Relaxed point defects in Ge8Te7Se (R3m)

Each is one defect in a periodic cell, named by the atoms that it adds and removes. Nearby atoms may have rearranged, and its site needn't be the most stable one. Unless it was free, the lattice is the bulk crystal's, which may come from another functional.

One Se vacancy (Ge32Se3Te28, charge +2), relaxed in r2SCAN+rVV10:
63
Lattice="-8.2838 -4.7827 7.2076 0 9.5653 7.2076 -8.2838 4.7827 -7.2076" pbc="T T T"
Te -10.368 3.461 -5.133
Te -6.207 3.459 -5.133
Te -8.288 7.067 -5.109
Te -10.358 8.253 -1.562
Te -6.217 8.251 -1.562
Te -14.491 1.1 -1.477
Te -10.352 1.091 -1.526
Te -6.221 1.096 -1.525
Te -2.085 1.099 -1.478
Te -12.429 4.682 -1.5
Te -8.289 4.686 -1.496
Te -4.148 4.682 -1.496
Te -8.289 11.82 -1.447
Ge -8.282 7.174 -0.065
Ge -12.41 0.063 0.014
Ge -8.281 0.126 0.016
Ge -4.156 0.068 0.019
Ge -14.457 3.742 0.126
Ge -10.328 3.726 0.09
Ge -6.242 3.73 0.087
Ge -2.112 3.737 0.131
Ge -10.319 10.881 0.136
Ge -6.253 10.877 0.136
Te -10.357 5.873 2.044
Te -6.218 5.877 2.046
Te -10.331 -1.352 2.069
Te -6.247 -1.357 2.076
Te -8.287 2.264 2.056
Te -14.506 5.91 2.075
Te -2.067 5.909 2.078
Se -12.454 2.321 2.216
Se -4.122 2.321 2.221
Te -12.372 9.434 2.194
Te -4.197 9.437 2.19
Se -8.287 9.491 2.269
Ge -12.422 4.74 3.496
Ge -4.142 4.739 3.498
Ge -12.443 -2.32 3.614
Ge -4.12 -2.323 3.616
Ge -14.414 1.393 3.637
Ge -10.481 1.407 3.598
Ge -6.085 1.4 3.603
Ge -2.151 1.393 3.636
Ge -8.281 4.87 3.554
Ge -8.283 11.924 3.56
Ge -8.286 -2.146 3.728
Ge -10.198 8.534 3.666
Ge -6.366 8.54 3.664
Ge -14.286 8.463 3.855
Ge -2.28 8.459 3.853
Te -10.394 3.485 5.592
Te -6.183 3.482 5.592
Te -8.286 7.028 5.712
Te -12.498 7.1 5.707
Te -4.086 7.101 5.712
Te -8.291 -0.05 5.755
Ge -8.283 2.475 7.06
Ge -12.448 2.455 7.162
Ge -4.116 2.454 7.162
Ge -8.283 -4.662 7.288
Ge -10.359 6.102 7.25
Ge -6.218 6.092 7.262
Ge -8.281 0.124 10.817

One Se vacancy (Ge32Se3Te28, charge -2), relaxed in r2SCAN+rVV10:
63
Lattice="-8.2838 -4.7827 7.2076 0 9.5653 7.2076 -8.2838 4.7827 -7.2076" pbc="T T T"
Te -10.316 3.474 -5.084
Te -6.148 3.493 -5.064
Te -8.243 7.052 -5.011
Te -10.3 1.082 -1.506
Te -6.159 1.079 -1.499
Te -12.397 4.628 -1.469
Te -4.091 4.634 -1.455
Te -10.311 8.266 -1.463
Te -6.14 8.289 -1.451
Te -8.223 4.695 -1.381
Te -8.246 11.857 -1.448
Ge -8.239 7.206 0.027
Ge -8.223 0.132 0.063
Ge -10.326 3.711 0.128
Ge -12.416 7.29 0.101
Ge -6.222 10.903 0.11
Ge -6.154 3.709 0.164
Ge -10.396 10.802 0.186
Te -10.307 -1.282 2.123
Te -6.163 -1.289 2.073
Te -14.45 5.846 2.054
Te -10.307 5.843 2.115
Te -6.166 5.844 2.138
Te -2.044 5.772 2.064
Te -4.139 9.438 2.119
Te -8.239 2.267 2.174
Te -12.42 9.413 2.162
Se -8.225 9.513 2.307
Se -12.353 2.314 2.382
Se -4.143 2.287 2.394
Ge -12.439 4.701 3.545
Ge -16.489 4.812 3.565
Ge -10.251 8.582 3.648
Ge -8.248 11.935 3.598
Ge -12.368 -2.291 3.678
Ge -2.187 1.337 3.706
Ge -14.341 1.366 3.712
Ge -4.084 4.767 3.674
Ge -8.238 4.87 3.668
Ge -6.285 8.575 3.713
Ge -10.363 1.379 3.774
Ge -6.093 1.357 3.793
Te -8.256 -0.275 5.63
Te -14.458 10.578 5.626
Te -2.022 10.554 5.593
Te -6.195 3.479 5.744
Te -12.464 7.112 5.745
Te -8.218 7.08 5.73
Te -10.292 3.482 5.766
Te -4.15 7.021 5.831
Ge -4.031 9.511 7.139
Ge -12.45 9.555 7.126
Ge -10.222 -1.169 7.234
Ge -6.26 -1.195 7.252
Ge -12.347 2.503 7.289
Ge -10.287 6.328 7.319
Ge -8.25 2.767 7.51
Ge -6.277 6.075 7.491
Ge -8.745 4.931 8.844
Ge -10.177 3.761 10.628
Ge -8.212 6.932 10.557
Ge -4.126 7.185 10.791
Ge -8.232 4.772 14.325

One Se vacancy (Ge32Se3Te28, charge +1, atomic moments summing to 0.5 μB), loosely relaxed in r2SCAN+rVV10:
63
Lattice="-8.2838 -4.7827 7.2076 0 9.5653 7.2076 -8.2838 4.7827 -7.2076" pbc="T T T"
Te -10.37 3.472 -5.133
Te -6.206 3.47 -5.132
Te -8.29 7.079 -5.09
Te -14.495 1.125 -1.48
Te -10.353 1.105 -1.539
Te -6.22 1.11 -1.537
Te -2.078 1.131 -1.478
Te -12.434 4.688 -1.491
Te -8.291 4.704 -1.479
Te -4.142 4.689 -1.49
Te -10.367 8.266 -1.547
Te -6.211 8.263 -1.546
Te -8.288 11.843 -1.448
Ge -8.282 7.192 -0.055
Ge -12.407 0.034 -0.021
Ge -4.152 0.037 -0.021
Ge -8.282 0.143 0.006
Ge -10.334 3.73 0.097
Ge -6.234 3.735 0.092
Ge -10.342 10.895 0.115
Ge -6.232 10.891 0.123
Te -10.334 -1.318 2.046
Te -6.238 -1.305 2.059
Te -8.287 2.281 2.076
Te -14.497 5.916 2.108
Te -10.355 5.876 2.058
Te -6.224 5.881 2.059
Te -2.077 5.916 2.111
Te -12.39 9.442 2.182
Te -4.177 9.445 2.177
Se -12.431 2.323 2.251
Se -4.147 2.326 2.254
Se -8.287 9.504 2.279
Ge -12.406 4.729 3.519
Ge -4.157 4.731 3.519
Ge -8.282 11.931 3.549
Ge -12.418 -2.304 3.597
Ge -4.141 -2.299 3.602
Ge -14.394 1.401 3.642
Ge -10.455 1.394 3.63
Ge -6.111 1.399 3.638
Ge -2.173 1.402 3.64
Ge -8.283 4.874 3.573
Ge -10.207 8.548 3.672
Ge -6.351 8.554 3.664
Ge -14.352 8.469 3.823
Ge -2.213 8.457 3.833
Te -10.377 3.477 5.623
Te -6.202 3.482 5.628
Te -8.292 -0.095 5.715
Te -12.487 7.118 5.702
Te -8.286 7.058 5.722
Te -4.104 7.119 5.705
Ge -8.282 2.38 7.097
Ge -12.427 2.475 7.178
Ge -4.142 2.477 7.178
Ge -8.282 -4.649 7.273
Ge -10.349 -1.028 7.32
Ge -6.221 -1.027 7.313
Ge -10.308 6.114 7.328
Ge -6.279 6.107 7.372
Ge -8.277 6.947 10.554
Ge -8.281 0.131 10.838

One Se vacancy (Ge32Se3Te28, charge -3, atomic moments summing to 0.6 μB), relaxed in r2SCAN+rVV10:
63
Lattice="-8.2838 -4.7827 7.2076 0 9.5653 7.2076 -8.2838 4.7827 -7.2076" pbc="T T T"
Te -10.328 3.485 -5.105
Te -6.172 3.502 -5.093
Te -8.265 7.061 -5.023
Te -10.3 1.075 -1.511
Te -6.182 1.089 -1.497
Te -12.407 4.623 -1.476
Te -4.116 4.646 -1.461
Te -10.334 8.273 -1.477
Te -6.182 8.296 -1.481
Te -8.275 11.887 -1.517
Te -8.25 4.7 -1.391
Ge -8.256 7.217 0.017
Ge -8.244 0.106 0.056
Ge -10.346 3.707 0.123
Ge -12.419 7.332 0.127
Ge -10.37 10.827 0.144
Ge -6.176 3.718 0.152
Te -10.308 -1.298 2.119
Te -6.154 -1.284 2.08
Te -10.312 5.842 2.117
Te -2.071 5.795 2.056
Te -14.464 5.853 2.056
Te -6.193 5.856 2.141
Te -4.162 9.459 2.097
Te -8.247 2.269 2.174
Te -12.417 9.422 2.151
Se -8.237 9.521 2.298
Se -12.364 2.326 2.39
Se -4.159 2.293 2.379
Ge -4.12 -2.361 3.586
Ge -12.365 -2.297 3.631
Ge -12.429 4.733 3.585
Ge -16.495 4.834 3.569
Ge -10.263 8.573 3.644
Ge -8.251 11.933 3.567
Ge -2.199 1.342 3.689
Ge -14.343 1.363 3.691
Ge -4.1 4.799 3.672
Ge -8.256 4.887 3.697
Ge -6.282 8.577 3.7
Ge -10.375 1.356 3.759
Ge -6.102 1.359 3.783
Te -14.458 10.576 5.61
Te -2.051 10.58 5.59
Te -8.264 -0.241 5.656
Te -10.307 3.482 5.763
Te -6.197 3.48 5.756
Te -4.146 7.037 5.81
Te -12.403 7.078 5.765
Te -8.229 7.057 5.754
Ge -12.425 9.499 7.117
Ge -4.049 9.531 7.134
Ge -10.239 -1.15 7.239
Ge -6.263 -1.208 7.248
Ge -12.364 2.515 7.273
Ge -14.478 6.135 7.26
Ge -10.177 6.098 7.455
Ge -6.269 6.068 7.494
Ge -8.212 2.746 7.563
Ge -8.487 4.835 9.021
Ge -10.134 3.76 10.649
Ge -8.172 6.935 10.626
Ge -8.232 4.791 14.299

One Te vacancy (Ge32Se4Te27, charge +2), relaxed in r2SCAN+rVV10:
63
Lattice="-8.2838 -4.7827 7.2076 0 9.5653 7.2076 -8.2838 4.7827 -7.2076" pbc="T T T"
Te -10.362 3.463 -5.153
Te -6.17 3.522 -5.123
Te -8.288 7.08 -5.074
Te -14.524 1.072 -1.456
Te -6.2 1.071 -1.475
Te -2.072 1.078 -1.53
Te -12.381 4.6 -1.491
Te -4.155 4.672 -1.494
Te -10.361 8.267 -1.542
Te -6.188 8.315 -1.489
Te -8.273 11.87 -1.508
Te -8.314 4.69 -1.431
Ge -0.042 0.094 0.036
Ge -8.274 7.251 -0.012
Ge -8.1 0.026 0.139
Ge -14.507 3.676 0.095
Ge -6.221 3.7 0.086
Ge -10.32 3.846 0.182
Te -6.288 -1.282 2.009
Te -12.463 9.469 2.022
Te -10.353 -1.305 2.148
Te -14.517 5.891 2.086
Te -10.347 5.945 2.127
Te -6.213 5.877 2.083
Te -2.07 5.864 2.065
Se -8.251 9.465 2.096
Te -4.138 9.453 2.093
Te -8.278 2.326 2.168
Se -4.147 2.33 2.276
Se -12.447 2.396 2.348
Ge -10.223 8.505 3.444
Ge -4.166 -2.318 3.506
Ge -8.298 11.85 3.464
Ge -2.182 1.384 3.64
Ge -4.129 4.75 3.552
Ge -12.487 4.762 3.586
Ge -6.29 8.514 3.565
Ge -12.387 -2.294 3.682
Ge -14.386 1.41 3.687
Ge -10.475 1.43 3.703
Ge -6.093 1.402 3.658
Ge -8.225 4.881 3.655
Te -10.366 3.511 5.715
Te -6.22 3.483 5.675
Te -8.315 7.14 5.724
Te -4.158 7.085 5.686
Te -8.272 -0.101 5.756
Te -12.405 7.148 5.779
Ge -4.115 9.539 7.148
Ge -8.291 2.392 7.173
Ge -4.143 2.522 7.208
Ge -6.205 6.089 7.241
Ge -2.09 6.095 7.228
Ge -10.337 -1.083 7.298
Ge -12.409 2.525 7.261
Ge -14.477 6.099 7.267
Ge -10.349 6.138 7.341
Ge -12.627 9.471 7.301
Se -8.299 4.688 9.455
Ge -8.295 0.103 10.825
Ge -10.247 3.739 10.834
Ge -6.363 3.725 10.8
Ge -8.315 7.091 10.782

One Te vacancy (Ge32Se4Te27, charge -2), relaxed in r2SCAN+rVV10:
63
Lattice="-8.2838 -4.7827 7.2076 0 9.5653 7.2076 -8.2838 4.7827 -7.2076" pbc="T T T"
Ge -8.284 4.81 -7.176
Te -10.311 3.466 -5.064
Te -6.155 3.469 -5.066
Te -8.254 7.085 -5.115
Ge -8.241 2.384 -3.587
Ge -12.402 2.454 -3.567
Te -14.475 1.044 -1.511
Te -10.291 1.084 -1.466
Te -6.152 1.06 -1.481
Te -10.324 8.261 -1.46
Te -6.198 8.282 -1.494
Te -8.23 11.79 -1.481
Te -12.372 4.663 -1.429
Te -8.206 4.707 -1.386
Te -4.077 4.661 -1.441
Ge -12.417 0.021 0
Ge -8.288 7.215 0.028
Ge -10.306 10.759 0.032
Ge -8.208 0.118 0.092
Ge -12.476 7.18 0.15
Ge -14.521 3.723 0.162
Ge -10.285 3.728 0.156
Ge -6.133 3.718 0.161
Ge -2.462 6.133 1.67
Te -6.189 -1.36 2.126
Te -10.312 -1.328 2.118
Te -14.542 5.828 2.131
Te -10.285 5.863 2.138
Te -6.149 5.852 2.122
Te -4.104 9.447 2.132
Te -8.228 2.255 2.189
Te -12.377 9.441 2.187
Se -12.408 2.311 2.306
Se -4.084 2.28 2.292
Se -8.233 9.494 2.345
Ge -3.914 4.893 3.417
Ge -14.427 1.341 3.618
Ge -2.115 1.328 3.612
Ge -12.464 4.759 3.565
Ge -12.346 -2.268 3.715
Ge -10.434 1.381 3.688
Ge -8.207 4.885 3.683
Ge -10.199 8.543 3.703
Ge -6.266 8.553 3.699
Ge -6.01 1.413 3.755
Te -2.025 10.531 5.632
Te -10.305 3.483 5.686
Te -4.094 7.017 5.74
Te -8.278 -0.124 5.758
Te -6.217 3.424 5.79
Te -8.235 7.046 5.751
Te -12.372 7.081 5.778
Ge -4.002 9.536 7.173
Ge -12.344 2.641 7.257
Ge -14.461 6.05 7.269
Ge -6.133 6.026 7.313
Ge -8.392 2.304 7.364
Ge -10.319 6.108 7.354
Ge -10.297 -0.86 7.514
Se -8.225 4.626 9.405
Ge -10.195 3.434 10.595
Ge -6.316 3.657 10.827
Ge -8.247 7.066 10.8

One Te vacancy (Ge32Se4Te27, charge +1, atomic moments summing to 0.5 μB), loosely relaxed in r2SCAN+rVV10:
63
Lattice="-8.2838 -4.7827 7.2076 0 9.5653 7.2076 -8.2838 4.7827 -7.2076" pbc="T T T"
Te -10.366 3.487 -5.159
Te -6.192 3.538 -5.135
Te -8.287 7.085 -5.081
Te -14.485 1.079 -1.479
Te -6.234 1.075 -1.503
Te -2.069 1.088 -1.526
Te -12.388 4.649 -1.49
Te -8.305 4.725 -1.452
Te -4.148 4.676 -1.493
Te -10.367 8.276 -1.528
Te -6.198 8.309 -1.477
Te -8.275 11.872 -1.499
Ge -8.296 0.059 -0.015
Ge -10.315 3.659 0.033
Ge -8.294 7.232 -0.011
Ge -14.491 3.683 0.086
Ge -6.228 3.697 0.061
Ge -6.21 10.877 0.092
Te -6.262 -1.244 2.018
Te -10.338 -1.275 2.14
Te -14.519 5.885 2.087
Te -10.357 5.875 2.06
Te -6.209 5.87 2.077
Te -2.068 5.87 2.075
Te -12.45 9.463 2.055
Te -4.137 9.459 2.109
Te -8.267 2.335 2.181
Se -8.285 9.463 2.154
Se -4.147 2.331 2.273
Se -12.441 2.406 2.353
Ge -10.235 8.453 3.509
Ge -4.128 -2.336 3.555
Ge -2.179 1.384 3.636
Ge -12.461 4.731 3.552
Ge -4.133 4.743 3.552
Ge -8.252 4.85 3.604
Ge -6.309 8.52 3.574
Ge -8.354 11.835 3.551
Ge -12.406 -2.277 3.65
Ge -14.389 1.398 3.673
Ge -10.461 1.436 3.696
Ge -6.091 1.381 3.653
Te -10.365 3.525 5.73
Te -6.212 3.498 5.694
Te -4.157 7.091 5.708
Te -8.269 -0.088 5.765
Te -12.416 7.127 5.807
Te -8.309 7.14 5.753
Ge -8.291 -4.665 7.241
Ge -8.273 2.409 7.182
Ge -4.134 2.499 7.214
Ge -2.086 6.112 7.249
Ge -4.132 9.557 7.155
Ge -10.334 -1.077 7.3
Ge -12.42 2.528 7.266
Ge -6.19 6.095 7.281
Ge -12.518 9.471 7.262
Ge -10.35 6.131 7.359
Se -8.287 4.704 9.472
Ge -8.286 0.106 10.832
Ge -6.339 3.742 10.817
Ge -8.274 7.118 10.773
Ge -10.235 3.755 10.851

One Te vacancy (Ge32Se4Te27, charge -3, atomic moments summing to 0.6 μB), relaxed in r2SCAN+rVV10:
63
Lattice="-8.2838 -4.7827 7.2076 0 9.5653 7.2076 -8.2838 4.7827 -7.2076" pbc="T T T"
Ge -8.288 4.81 -7.17
Te -10.33 3.469 -5.079
Te -6.16 3.463 -5.067
Te -8.274 7.087 -5.13
Te -14.48 1.04 -1.516
Te -10.314 1.079 -1.478
Te -6.175 1.073 -1.488
Te -10.36 8.286 -1.515
Te -6.138 8.252 -1.474
Te -8.245 11.796 -1.5
Te -12.392 4.671 -1.441
Te -8.25 4.725 -1.426
Te -4.1 4.668 -1.448
Ge -12.432 0.006 -0.008
Ge -8.25 7.239 -0.032
Ge -10.311 10.779 0.005
Ge -8.224 0.125 0.084
Ge -10.3 3.751 0.148
Ge -6.166 3.757 0.131
Ge -12.474 7.202 0.117
Ge -14.516 3.741 0.174
Ge -2.21 6.037 1.851
Te -6.2 -1.359 2.118
Te -10.317 -1.341 2.114
Te -14.545 5.836 2.113
Te -10.305 5.872 2.118
Te -6.185 5.874 2.101
Te -4.102 9.436 2.149
Te -8.243 2.265 2.183
Te -12.392 9.445 2.176
Se -12.41 2.317 2.312
Se -4.107 2.31 2.285
Se -8.253 9.502 2.328
Ge -3.877 4.89 3.434
Ge -4.123 -2.322 3.632
Ge -2.117 1.358 3.604
Ge -12.479 4.765 3.567
Ge -8.238 11.945 3.596
Ge -12.349 -2.314 3.694
Ge -14.398 1.378 3.677
Ge -10.45 1.397 3.708
Ge -8.218 4.889 3.669
Ge -10.208 8.547 3.684
Ge -6.264 8.549 3.669
Ge -6.021 1.437 3.751
Te -10.316 3.466 5.705
Te -8.251 7.05 5.747
Te -4.113 7.042 5.731
Te -2.029 10.574 5.662
Te -8.276 -0.122 5.775
Te -6.225 3.445 5.766
Te -12.381 7.068 5.772
Ge -4.014 9.565 7.172
Ge -14.465 5.996 7.251
Ge -6.144 6.043 7.303
Ge -10.331 6.085 7.342
Ge -8.383 2.303 7.369
Ge -12.208 2.418 7.4
Ge -10.246 -0.866 7.585
Se -8.223 4.628 9.415
Ge -10.16 3.409 10.65
Ge -6.317 3.66 10.827
Ge -8.26 7.055 10.794

One Ge vacancy (Ge31Se4Te28, charge -2), loosely relaxed in r2SCAN+rVV10:
63
Lattice="-8.2838 -4.7827 7.2076 0 9.5653 7.2076 -8.2838 4.7827 -7.2076" pbc="T T T"
Te -10.361 3.483 -5.115
Te -6.216 3.484 -5.132
Te -8.319 7.092 -5.121
Te -14.488 1.102 -1.487
Te -10.342 1.097 -1.508
Te -6.223 1.114 -1.503
Te -2.071 1.116 -1.519
Te -4.166 4.72 -1.505
Te -10.361 8.261 -1.517
Te -6.213 8.269 -1.535
Te -8.29 11.851 -1.484
Te -12.411 4.66 -1.446
Te -8.276 4.686 -1.431
Ge -12.395 0.059 0.042
Ge -4.147 0.054 -0.023
Ge -8.256 7.185 -0.038
Ge -8.29 0.159 0.095
Ge -14.452 3.661 0.198
Ge -10.324 3.718 0.155
Ge -6.242 3.651 0.156
Te -10.35 -1.266 2.071
Te -6.209 -1.305 2.082
Se -12.505 2.33 2.123
Te -8.304 2.257 2.122
Te -14.49 5.882 2.098
Te -10.354 5.864 2.075
Te -6.234 5.877 2.097
Te -2.072 5.891 2.092
Te -12.418 9.458 2.145
Te -4.141 9.487 2.149
Se -4.139 2.345 2.256
Se -8.287 9.5 2.309
Ge -14.305 1.413 3.549
Ge -12.402 4.601 3.484
Ge -12.378 -2.262 3.593
Ge -4.15 -2.27 3.64
Ge -6.171 1.398 3.6
Ge -2.192 1.398 3.645
Ge -8.309 4.797 3.585
Ge -4.153 4.761 3.556
Ge -8.264 11.967 3.581
Ge -10.238 8.549 3.688
Ge -6.332 8.534 3.656
Te -10.364 3.463 5.658
Te -6.202 3.473 5.683
Te -8.286 7.039 5.707
Te -8.25 -0.092 5.76
Te -12.426 7.089 5.759
Te -4.145 7.103 5.765
Ge -8.316 2.374 7.14
Ge -8.275 -4.654 7.229
Ge -10.347 -1.04 7.245
Ge -12.39 2.441 7.159
Ge -4.148 2.482 7.221
Ge -10.375 6.008 7.281
Ge -14.46 6.086 7.28
Ge -6.223 6.096 7.284
Ge -2.082 6.107 7.301
Se -8.282 4.735 9.513
Ge -8.27 0.09 10.81
Ge -10.239 3.766 10.848
Ge -8.331 7.193 10.761
Ge -6.314 3.76 10.861

One interstitial Se atom (Ge32Se5Te28, charge -2), loosely relaxed in r2SCAN+rVV10:
65
Lattice="-8.2838 -4.7827 7.2076 0 9.5653 7.2076 -8.2838 4.7827 -7.2076" pbc="T T T"
Te -8.313 6.96 -5.243
Ge -8.258 2.447 -3.348
Te -10.432 8.142 -1.843
Te -8.142 4.745 -1.672
Te -4.064 4.749 -1.557
Te -8.302 11.765 -1.598
Te -14.525 1.039 -1.526
Te -2.08 1.046 -1.528
Te -12.402 4.639 -1.531
Te -6.165 1.043 -1.447
Te -10.369 1.084 -1.421
Te -6.398 7.988 -1.305
Ge -0.021 0.078 0.039
Ge -6.173 3.801 0.016
Ge -6.275 10.659 0.011
Ge -12.515 -0.026 0.113
Ge -4.094 -0.019 0.062
Ge -8.285 0.095 0.099
Ge -14.472 3.663 0.123
Ge -10.177 3.98 0.055
Ge -10.281 10.789 0.134
Ge -4.114 7.165 0.165
Ge -8.572 8.665 0.228
Te -9.629 6.532 1.37
Se -12.651 1.893 1.705
Te -8.176 2.279 1.952
Te -6.043 5.858 2.01
Te -10.328 -1.328 2.108
Se -4.155 2.218 2.139
Te -14.486 5.794 2.129
Te -2.054 5.822 2.065
Te -12.404 9.369 2.143
Te -10.28 12.876 2.097
Te -6.251 12.909 2.086
Te -4.158 9.45 2.194
Se -10.967 4.322 2.823
Se -8.17 9.516 2.764
Ge -14.435 1.093 3.395
Ge -10.617 1.851 3.394
Ge -8.357 5.081 3.389
Ge -2.189 1.25 3.537
Ge -8.289 -2.388 3.61
Ge -12.389 -2.31 3.616
Ge -6.083 1.331 3.567
Ge -4.126 4.72 3.573
Ge -12.394 11.951 3.603
Ge -0.03 4.861 3.671
Ge -6.193 8.441 3.907
Ge -10.228 8.515 3.862
Ge -12.955 4.736 4.14
Te -6.236 3.438 5.562
Te -8.261 -0.1 5.731
Te -12.457 6.874 5.732
Te -8.3 6.951 5.723
Te -4.116 6.966 5.739
Te -10.221 3.436 6.02
Ge -4.114 2.484 7.084
Ge -10.33 -1.056 7.247
Ge -8.138 2.358 7.324
Ge -6.154 6.001 7.292
Ge -10.367 5.971 7.382
Te -6.198 8.149 9.27
Se -8.295 4.655 9.521
Ge -10.25 3.728 10.897
Ge -6.324 3.753 10.903

One interstitial Se atom (Ge32Se5Te28, charge -1, atomic moments summing to 0.6 μB), loosely relaxed in r2SCAN+rVV10:
65
Lattice="-8.2838 -4.7827 7.2076 0 9.5653 7.2076 -8.2838 4.7827 -7.2076" pbc="T T T"
Te -8.316 6.958 -5.263
Ge -8.256 2.49 -3.34
Te -10.438 8.1 -1.878
Te -8.149 4.747 -1.666
Te -4.073 4.739 -1.558
Te -8.287 11.77 -1.601
Te -14.535 1.051 -1.528
Te -2.093 1.056 -1.495
Te -12.406 4.623 -1.546
Te -10.381 1.086 -1.421
Te -6.176 1.061 -1.431
Te -6.274 8.092 -1.402
Ge -6.176 3.82 0.025
Ge -10.161 4.017 0.041
Ge -6.286 10.649 0.012
Ge -12.504 -0.017 0.082
Ge -8.29 0.116 0.115
Ge -0.025 0.087 0.051
Ge -14.475 3.643 0.089
Ge -10.276 10.778 0.091
Ge -4.114 0.153 0.21
Ge -4.088 7.22 0.208
Ge -8.556 8.615 0.272
Te -9.678 6.509 1.408
Se -12.645 1.904 1.711
Te -8.208 2.276 1.939
Se -4.159 2.125 2.02
Te -6.047 5.869 2.023
Te -10.346 -1.332 2.107
Te -14.512 5.806 2.14
Te -2.052 5.835 2.097
Te -12.397 9.346 2.145
Te -10.298 12.825 2.054
Te -6.248 12.903 2.107
Te -4.142 9.441 2.197
Se -8.202 9.509 2.768
Se -10.989 4.321 2.921
Ge -14.421 1.11 3.364
Ge -10.605 1.825 3.425
Ge -8.316 5.111 3.434
Ge -2.194 1.225 3.483
Ge -6.098 1.274 3.499
Ge -12.418 11.911 3.577
Ge -12.387 -2.269 3.673
Ge -4.106 4.865 3.709
Ge -0.047 4.867 3.704
Ge -10.257 8.53 3.909
Ge -6.179 8.457 3.896
Ge -12.979 4.823 4.103
Te -6.251 3.371 5.505
Te -8.269 -0.11 5.72
Te -12.435 6.888 5.748
Te -8.288 6.94 5.704
Te -4.099 6.918 5.704
Te -10.186 3.406 6.045
Ge -4.123 2.447 7.039
Ge -6.153 5.939 7.249
Ge -10.329 -1.061 7.25
Ge -8.104 2.327 7.316
Ge -10.322 5.955 7.395
Te -6.22 8.084 9.218
Se -8.301 4.649 9.523
Ge -8.306 7.164 10.818
Ge -10.248 3.722 10.904
Ge -6.327 3.751 10.89

One interstitial Te atom (Ge32Se4Te29, charge -2), loosely relaxed in r2SCAN+rVV10:
65
Lattice="-8.2838 -4.7827 7.2076 0 9.5653 7.2076 -8.2838 4.7827 -7.2076" pbc="T T T"
Ge -8.374 4.779 -7.054
Te -8.342 7.097 -5.093
Te -10.359 3.435 -4.883
Ge -4.157 2.399 -3.526
Ge -12.524 2.406 -3.446
Te -6.315 8.275 -1.689
Te -4.162 4.525 -1.65
Te -12.457 4.674 -1.492
Te -8.323 4.667 -1.479
Te -10.39 8.359 -1.535
Te -14.556 1.014 -1.395
Te -10.378 1.031 -1.443
Te -6.189 0.953 -1.413
Te -8.482 11.835 -1.423
Te -2.229 0.975 -1.218
Ge -8.308 7.209 -0.096
Ge -2.035 3.563 0.027
Ge -6.225 3.675 0.042
Ge -10.352 3.719 0.126
Ge -8.292 0.103 0.154
Ge -4.221 0.044 0.427
Ge -10.253 10.826 0.516
Te -4.31 9.526 1.561
Te -6.227 5.896 1.939
Te -14.585 5.936 1.959
Te -10.401 5.883 2.015
Te -8.29 2.235 2.054
Te -6.23 12.928 2.115
Se -12.488 2.278 2.195
Te -12.59 9.404 2.205
Se -4.098 2.479 2.325
Se -8.347 9.429 2.365
Ge -3.96 5.195 3.436
Ge -12.475 4.756 3.467
Ge -6.037 8.561 3.515
Ge -14.41 1.349 3.605
Ge -10.499 1.341 3.581
Ge -6.038 1.453 3.637
Ge -8.266 4.977 3.593
Ge -2.221 1.494 3.712
Ge -8.228 11.796 3.675
Ge -10.236 8.525 3.779
Te -3.196 8.03 3.918
Ge -14.596 8.398 3.869
Te -10.436 3.464 5.437
Te -6.179 3.526 5.521
Te -8.315 -0.277 5.574
Te -12.613 7.103 5.599
Te -8.271 7.05 5.572
Te -4.135 7.058 6.465
Ge -8.259 2.369 6.953
Ge -12.481 2.528 7.05
Ge -4.162 2.567 7.182
Ge -14.536 6.105 7.22
Ge -10.303 6.081 7.225
Ge -12.424 9.44 7.237
Ge -6.272 -1.082 7.257
Ge -6.427 5.989 7.576
Se -8.455 4.546 8.371
Te -10.272 1.042 8.853
Te -10.402 8.108 9.268
Te -6.428 8.053 9.478
Ge -8.374 0.186 10.674
Ge -8.778 4.425 10.753
Ge -8.496 7.021 10.998

One interstitial Te atom (Ge32Se4Te29, charge -1, atomic moments summing to 0.5 μB), loosely relaxed in r2SCAN+rVV10:
65
Lattice="-8.2838 -4.7827 7.2076 0 9.5653 7.2076 -8.2838 4.7827 -7.2076" pbc="T T T"
Ge -8.346 4.829 -7.016
Te -8.343 7.046 -5.114
Te -10.359 3.422 -4.905
Ge -4.141 2.395 -3.489
Ge -12.48 2.439 -3.413
Te -4.172 4.527 -1.663
Te -6.307 8.243 -1.73
Te -10.415 8.347 -1.562
Te -12.457 4.665 -1.486
Te -8.329 4.651 -1.503
Te -8.468 11.8 -1.488
Te -14.513 1.007 -1.371
Te -10.368 1.02 -1.448
Te -2.209 0.944 -1.242
Ge -8.307 7.177 -0.133
Ge -2.062 3.551 0.011
Ge -6.241 3.667 0.021
Ge -8.293 0.103 0.148
Ge -10.342 3.718 0.125
Ge -4.217 0.056 0.401
Ge -10.194 10.788 0.488
Te -4.297 9.491 1.559
Te -6.251 5.881 1.907
Te -14.568 5.919 1.954
Te -10.393 5.883 2.005
Te -8.287 2.239 2.057
Te -6.217 12.884 2.1
Te -6.33 -1.441 2.243
Se -12.478 2.256 2.158
Te -12.539 9.411 2.176
Se -4.136 2.428 2.305
Se -8.396 9.452 2.32
Ge -3.994 5.128 3.382
Ge -12.472 4.786 3.461
Ge -6.103 8.564 3.489
Ge -14.397 1.326 3.587
Ge -10.498 1.349 3.576
Ge -8.27 4.985 3.581
Ge -6.065 1.46 3.665
Ge -2.234 1.467 3.697
Ge -10.253 8.534 3.745
Ge -8.228 11.776 3.661
Ge -8.365 -2.393 3.779
Ge -14.522 8.481 3.897
Te -3.357 7.927 3.968
Te -10.442 3.482 5.423
Te -8.327 -0.306 5.583
Te -6.164 3.569 5.552
Te -8.262 7.048 5.578
Te -12.601 7.098 5.567
Te -6.194 10.503 5.772
Te -4.114 7.051 6.516
Ge -12.49 2.532 7.047
Ge -8.314 2.511 7.016
Ge -4.165 2.602 7.215
Ge -14.523 6.089 7.198
Ge -10.319 6.098 7.236
Ge -6.253 -1.063 7.301
Ge -12.401 9.484 7.285
Ge -6.461 5.961 7.535
Se -8.521 4.597 8.504
Te -10.273 0.999 8.852
Te -10.364 8.101 9.295
Ge -8.365 0.187 10.682
Ge -8.903 4.438 10.979
